Relaxed crystal structures

Ta2NiO4Se2 (P-1), relaxed in r2SCAN+rVV10:
{"group": "P-1", "cell": {"a": 3.801, "b": 7.451, "c": 10.161, "alpha": 88.2, "beta": 79.23, "gamma": 89.94}, "sites": [["Ni", "2i", 0.241, 0.1784, 0.4912], ["Ta", "2i", 0.0685, 0.6286, 0.8573], ["Ta", "2i", 0.0733, 0.1338, 0.8596], ["O", "2i", 0.0339, 0.8757, 0.9322], ["O", "2i", 0.035, 0.3791, 0.9376], ["O", "2i", 0.4182, 0.3566, 0.167], ["O", "2i", 0.4176, 0.8829, 0.1602], ["Se", "2i", 0.1701, 0.3864, 0.6561], ["Se", "2i", 0.1922, 0.8966, 0.637]]}

Ta2NiO4Se2 (Pm), relaxed in r2SCAN+rVV10:
{"group": "Pm", "cell": {"a": 6.274, "b": 3.674, "c": 29.321, "beta": 95.96}, "sites": [["Ta", "1a", 0.2413, 0, 0.0293], ["Ta", "1a", 0.7806, 0, 0.9793], ["Ta", "1a", 0.3271, 0, 0.1585], ["Ta", "1a", 0.7475, 0, 0.1022], ["Ta", "1a", 0.3361, 0, 0.284], ["Ta", "1a", 0.861, 0, 0.2276], ["Ta", "1a", 0.4879, 0, 0.4072], ["Ta", "1a", 0.8997, 0, 0.3566], ["O", "1b", 0.2073, 0.5, 0.0432], ["O", "1b", 0.7331, 0.5, 0.9604], ["O", "1b", 0.3691, 0.5, 0.1728], ["O", "1b", 0.7128, 0.5, 0.0866], ["O", "1b", 0.3166, 0.5, 0.2996], ["O", "1b", 0.8894, 0.5, 0.2134], ["O", "1b", 0.4577, 0.5, 0.4263], ["O", "1b", 0.8508, 0.5, 0.343], ["O", "1a", 0.9016, 0, 0.0412], ["O", "1a", 0.0799, 0, 0.9689], ["O", "1a", 0.5032, 0, 0.0046], ["O", "1a", 0.6681, 0, 0.165], ["O", "1a", 0.4106, 0, 0.0955], ["O", "1a", 0.0366, 0, 0.1317], ["O", "1a", 0.0057, 0, 0.2908], ["O", "1a", 0.1955, 0, 0.2214], ["O", "1a", 0.5974, 0, 0.2549], ["O", "1a", 0.7965, 0, 0.4172], ["O", "1a", 0.5471, 0, 0.3454], ["O", "1a", 0.1841, 0, 0.3824], ["Se", "1a", 0.5305, 0, 0.5124], ["Se", "1b", 1.035, 0.5, 0.4955], ["Ta", "1a", 0.1642, 0, 0.553], ["Ta", "1b", 0.7736, 0.5, 0.5573], ["Se", "1a", 0.901, 0, 0.6152], ["Se", "1b", 0.4073, 0.5, 0.6039], ["Ni", "1a", 0.2847, 0, 0.654], ["Se", "1a", 0.6276, 0, 0.7041], ["Se", "1b", 1.1419, 0.5, 0.7032], ["Ni", "1a", 0.3262, 0, 0.7474], ["Ni", "1b", 0.8155, 0.5, 0.743], ["Se", "1a", 1.0067, 0, 0.7894], ["Se", "1b", 0.5062, 0.5, 0.7946], ["Ni", "1a", 0.3599, 0, 0.8394], ["Ni", "1b", 0.8656, 0.5, 0.8383], ["Se", "1a", 0.7185, 0, 0.8769], ["Se", "1b", 0.2152, 0.5, 0.8791]]}

Ta2NiO4Se2 (P21/c), relaxed in r2SCAN+rVV10:
{"group": "P2_1/a", "cell": {"a": 6.186, "b": 7.325, "c": 11.755, "beta": 100}, "sites": [["Ta", "4e", 0.281, 0.1209, 0.1631], ["Ta", "4e", 0.8266, 0.8786, 0.163], ["O", "4e", 0.194, 0.1554, 0], ["O", "4e", 0.9482, 0.1424, 0.1703], ["O", "4e", 0.1637, 0.8576, 0.1693], ["O", "4e", 0.5509, 0.0001, 0.1538], ["Se", "4e", 0.3707, 0.1245, 0.3848], ["Se", "4e", 0.8829, 0.8714, 0.3851], ["Ni", "4e", 0.7481, 0.1251, 0.4986]]}

Ta2NiO4Se2 (C2/c), relaxed in r2SCAN+rVV10:
{"group": "C2/c", "cell": {"a": 5.39, "b": 5.31, "c": 19.53, "beta": 95.47}, "sites": [["Ni", "4e", 0, 0.0866, 0.25], ["Ta", "8f", 0.0996, 0.3743, 0.928], ["O", "8f", 0.1387, 0.377, 0.0335], ["O", "8f", 0.1557, 0.1252, 0.585], ["Se", "8f", 0.1879, 0.3776, 0.1786]]}

Ta2NiO4Se2 (Amm2), relaxed in r2SCAN+rVV10:
{"group": "Amm2", "cell": {"a": 3.76, "b": 3.812, "c": 19.419}, "sites": [["Ni", "2a", 0, 0, 0], ["Ta", "2a", 0, 0, 0.1798], ["Ta", "2b", 0.5, 0, 0.324], ["O", "2a", 0, 0, 0.2853], ["O", "2a", 0, 0, 0.6706], ["O", "2b", 0.5, 0, 0.2181], ["O", "2b", 0.5, 0, 0.8358], ["Se", "2a", 0, 0, 0.4302], ["Se", "2b", 0.5, 0, 0.0717]]}

Ta2NiO4Se2 (Cmmm), relaxed in r2SCAN+rVV10:
{"group": "Cmmm", "cell": {"a": 3.765, "b": 19.706, "c": 3.739}, "sites": [["Ni", "2d", 0, 0, 0.5], ["Se", "4i", 0, 0.0736, 0], ["Ta", "4i", 0, 0.6787, 0], ["O", "4j", 0, 0.6635, 0.5], ["O", "4i", 0, 0.2167, 0]]}

Ta2O4Se (I41/amd), no spin, relaxed in r2SCAN+rVV10:
{"group": "I4_1/amd", "origin": 1, "cell": {"a": 3.788, "c": 27.494}, "sites": [["Se", "4a", 0, 0, 0], ["Ta", "8e", 0, 0, 0.1759], ["O", "8e", 0, 0, 0.1014], ["O", "8e", 0, 0, 0.5655]]}

Ta2NiO4Se2 (Pmm2), relaxed in r2SCAN+rVV10:
{"group": "Pmm2", "cell": {"a": 3.789, "b": 3.783, "c": 75.424}, "sites": [["Se", "1a", 0, 0, 0], ["O", "1d", 0.5, 0.5, 0.0241], ["Ta", "1b", 0, 0.5, 0.0275], ["O", "1a", 0, 0, 0.0374], ["O", "1b", 0, 0.5, 0.0547], ["Ta", "1a", 0, 0, 0.0646], ["O", "1c", 0.5, 0, 0.0677], ["Se", "1b", 0, 0.5, 0.0916], ["O", "1c", 0.5, 0, 0.1154], ["Ta", "1d", 0.5, 0.5, 0.1187], ["O", "1b", 0, 0.5, 0.1286], ["O", "1d", 0.5, 0.5, 0.1458], ["Ta", "1b", 0, 0.5, 0.1557], ["O", "1a", 0, 0, 0.159], ["Se", "1d", 0.5, 0.5, 0.1828], ["O", "1a", 0, 0, 0.2067], ["Ta", "1c", 0.5, 0, 0.2098], ["O", "1d", 0.5, 0.5, 0.2198], ["O", "1c", 0.5, 0, 0.237], ["Ta", "1d", 0.5, 0.5, 0.2469], ["O", "1b", 0, 0.5, 0.2501], ["Se", "1c", 0.5, 0, 0.274], ["O", "1b", 0, 0.5, 0.2978], ["Ta", "1a", 0, 0, 0.301], ["O", "1c", 0.5, 0, 0.3109], ["O", "1a", 0, 0, 0.3281], ["Ta", "1c", 0.5, 0, 0.3381], ["O", "1d", 0.5, 0.5, 0.3413], ["Se", "1a", 0, 0, 0.3651], ["O", "1d", 0.5, 0.5, 0.389], ["Ta", "1b", 0, 0.5, 0.3921], ["O", "1a", 0, 0, 0.4021], ["O", "1b", 0, 0.5, 0.4193], ["Ta", "1a", 0, 0, 0.4293], ["O", "1c", 0.5, 0, 0.4324], ["Se", "1b", 0, 0.5, 0.4563], ["O", "1c", 0.5, 0, 0.4801], ["Ta", "1d", 0.5, 0.5, 0.4833], ["O", "1b", 0, 0.5, 0.4933], ["O", "1d", 0.5, 0.5, 0.5105], ["Ta", "1b", 0, 0.5, 0.5204], ["O", "1a", 0, 0, 0.5236], ["Se", "1d", 0.5, 0.5, 0.5474], ["O", "1a", 0, 0, 0.5713], ["Ta", "1c", 0.5, 0, 0.5745], ["O", "1d", 0.5, 0.5, 0.5844], ["O", "1c", 0.5, 0, 0.6016], ["Ta", "1d", 0.5, 0.5, 0.6116], ["O", "1b", 0, 0.5, 0.6148], ["Se", "1c", 0.5, 0, 0.6386], ["O", "1b", 0, 0.5, 0.6625], ["Ta", "1a", 0, 0, 0.6657], ["O", "1c", 0.5, 0, 0.6756], ["O", "1a", 0, 0, 0.6928], ["Ta", "1c", 0.5, 0, 0.7027], ["O", "1d", 0.5, 0.5, 0.7062], ["Se", "1a", 0, 0, 0.7303], ["Ni", "1b", 0, 0.5, 0.7476], ["Se", "1d", 0.5, 0.5, 0.7647], ["Ni", "1b", 0, 0.5, 0.783], ["Ni", "1c", 0.5, 0, 0.7833], ["Se", "1a", 0, 0, 0.8012], ["Se", "1d", 0.5, 0.5, 0.8328], ["Ni", "1b", 0, 0.5, 0.8504], ["Ni", "1c", 0.5, 0, 0.8506], ["Se", "1a", 0, 0, 0.8682], ["Se", "1d", 0.5, 0.5, 0.8999], ["Ni", "1b", 0, 0.5, 0.9174], ["Ni", "1c", 0.5, 0, 0.9178], ["Se", "1a", 0, 0, 0.9354], ["Se", "1d", 0.5, 0.5, 0.9661], ["Ni", "1c", 0.5, 0, 0.9821]]}

Ta2NiO4Se2 (Pm), relaxed in r2SCAN+rVV10:
{"group": "Pm", "cell": {"a": 7.64, "b": 3.78, "c": 36.417, "beta": 91.73}, "sites": [["O", "1b", 0.258, 0.5, 0.052], ["O", "1b", 0.7574, 0.5, 0.0464], ["Ta", "1b", 0.0048, 0.5, 0.0547], ["Ta", "1b", 0.5138, 0.5, 0.0556], ["O", "1a", 0.0023, 0, 0.0748], ["O", "1a", 0.5202, 0, 0.0757], ["O", "1b", 0.0136, 0.5, 0.1107], ["O", "1b", 0.5209, 0.5, 0.1114], ["Ta", "1a", 0.019, 0, 0.1315], ["Ta", "1a", 0.5207, 0, 0.1322], ["O", "1a", 0.2703, 0, 0.1362], ["O", "1a", 0.7711, 0, 0.1382], ["Se", "1b", 0.0291, 0.5, 0.1874], ["Se", "1b", 0.5266, 0.5, 0.1877], ["O", "1a", 0.2851, 0, 0.2367], ["O", "1a", 0.7849, 0, 0.2364], ["Ta", "1b", 0.2859, 0.5, 0.2437], ["Ta", "1b", 0.7861, 0.5, 0.2436], ["O", "1b", 0.0388, 0.5, 0.2639], ["O", "1b", 0.5391, 0.5, 0.264], ["O", "1b", 0.294, 0.5, 0.2995], ["O", "1b", 0.7941, 0.5, 0.2995], ["Ta", "1b", 0.047, 0.5, 0.32], ["Ta", "1b", 0.547, 0.5, 0.32], ["O", "1a", 0.0479, 0, 0.3268], ["O", "1a", 0.5481, 0, 0.3268], ["Se", "1b", 0.3051, 0.5, 0.3758], ["Se", "1b", 0.805, 0.5, 0.3758], ["O", "1a", 0.0622, 0, 0.4259], ["O", "1a", 0.5624, 0, 0.4261], ["Ta", "1a", 0.313, 0, 0.4317], ["Ta", "1a", 0.8131, 0, 0.4318], ["O", "1b", 0.3159, 0.5, 0.4524], ["O", "1b", 0.8164, 0.5, 0.4524], ["O", "1a", 0.3207, 0, 0.4881], ["O", "1a", 0.8219, 0, 0.4882], ["Ta", "1b", 0.3242, 0.5, 0.5086], ["Ta", "1b", 0.8243, 0.5, 0.5087], ["O", "1b", 0.0751, 0.5, 0.5149], ["O", "1b", 0.5751, 0.5, 0.5145], ["Se", "1a", 0.3337, 0, 0.5647], ["Se", "1a", 0.831, 0, 0.5649], ["O", "1b", 0.0886, 0.5, 0.6137], ["O", "1b", 0.5903, 0.5, 0.6145], ["Ta", "1a", 0.0905, 0, 0.6198], ["Ta", "1a", 0.59, 0, 0.621], ["O", "1a", 0.3432, 0, 0.6406], ["O", "1a", 0.8433, 0, 0.6413], ["O", "1a", 0.096, 0, 0.6761], ["O", "1a", 0.5993, 0, 0.6777], ["Ta", "1a", 0.3494, 0, 0.6964], ["Ta", "1a", 0.8522, 0, 0.6966], ["O", "1b", 0.3553, 0.5, 0.701], ["O", "1b", 0.8394, 0.5, 0.706], ["Se", "1a", 0.1116, 0, 0.7522], ["Se", "1a", 0.5581, 0, 0.7599], ["Ni", "1b", 0.3233, 0.5, 0.7599], ["Ni", "1a", 0.0634, 0, 0.8199], ["Se", "1b", 0.8729, 0.5, 0.8115], ["Se", "1b", 0.2698, 0.5, 0.828], ["Ni", "1b", 0.5678, 0.5, 0.8114], ["Ni", "1b", 0.7878, 0.5, 0.8742], ["Se", "1a", 0.5876, 0, 0.8592], ["Se", "1a", -0.0069, 0, 0.8899], ["Ni", "1a", 0.2928, 0, 0.8764], ["Ni", "1a", 0.5227, 0, 0.9323], ["Se", "1b", 0.3125, 0.5, 0.9252], ["Se", "1b", 0.7132, 0.5, 0.9377], ["Ni", "1b", 0.0126, 0.5, 0.9343], ["Se", "1a", 0.0182, 0, 0.9943], ["Se", "1a", 0.479, 0, -0.0015], ["Ni", "1b", 0.2496, 0.5, 0.9942]]}

Ta2NiO4Se2 (C2/c), relaxed in r2SCAN:
{"group": "C2/c", "cell": {"a": 5.399, "b": 5.324, "c": 19.629, "beta": 95.53}, "sites": [["Ni", "4e", 0, 0.088, 0.25], ["Ta", "8f", 0.0996, 0.3745, 0.9283], ["O", "8f", 0.1384, 0.3766, 0.0334], ["O", "8f", 0.1554, 0.1252, 0.5843], ["Se", "8f", 0.1888, 0.3774, 0.1782]]}

Ta2NiO4Se2 (C2/m), relaxed in r2SCAN+rVV10:
{"group": "C2/m", "cell": {"a": 13.044, "b": 3.767, "c": 30.304, "beta": 91.27}, "sites": [["Ni", "2a", 0, 0, 0], ["Ni", "4i", 0.2347, 0, 0.1157], ["Ni", "4i", 0.3626, 0, 0.9933], ["Ta", "4i", 0.2907, 0, 0.8162], ["Ta", "4i", 0.3395, 0, 0.3122], ["Ta", "4i", 0.3508, 0, 0.4406], ["Ta", "4i", 0.3599, 0, 0.5688], ["Ta", "4i", 0.3713, 0, 0.697], ["O", "4i", 0.1722, 0, 0.3085], ["O", "4i", 0.182, 0, 0.4358], ["O", "4i", 0.1907, 0, 0.5642], ["O", "4i", 0.1988, 0, 0.6931], ["O", "4i", 0.3429, 0, 0.3728], ["O", "4i", 0.3521, 0, 0.5013], ["O", "4i", 0.3582, 0, 0.757], ["O", "4i", 0.3612, 0, 0.6296], ["O", "4i", 0.4838, 0, 0.3053], ["O", "4i", 0.4954, 0, 0.4358], ["Se", "4i", 0.0885, 0, 0.1575], ["Se", "4i", 0.1641, 0, 0.878], ["Se", "4i", 0.2206, 0, 0.0409], ["Se", "4i", 0.332, 0, 0.2216], ["Se", "4i", 0.4895, 0, 0.0493]]}
